Relaxed crystal structures

LiFeO2 (R-3m), relaxed in HSE06:
{"group": "R-3m", "cell": {"a": 2.945, "c": 14.511}, "sites": [["Li", "3a", 0, 0, 0], ["Fe", "3b", 0, 0, 0.5], ["O", "6c", 0, 0, 0.2431]]}

LiFeO(AsO4) (P2/c), relaxed in r2SCAN+U:
{"group": "P2/n", "cell": {"a": 6.591, "b": 4.499, "c": 6.386, "beta": 90.03}, "sites": [["Li", "2a", 0, 0, 0], ["Fe", "2e", 0.25, 0.3914, 0.25], ["As", "2f", 0.75, 0.4669, 0.25], ["O", "2e", 0.25, 0.7588, 0.25], ["O", "4g", 0.2384, 0.3, 0.959], ["O", "4g", 0.9573, 0.2516, 0.2491]]}
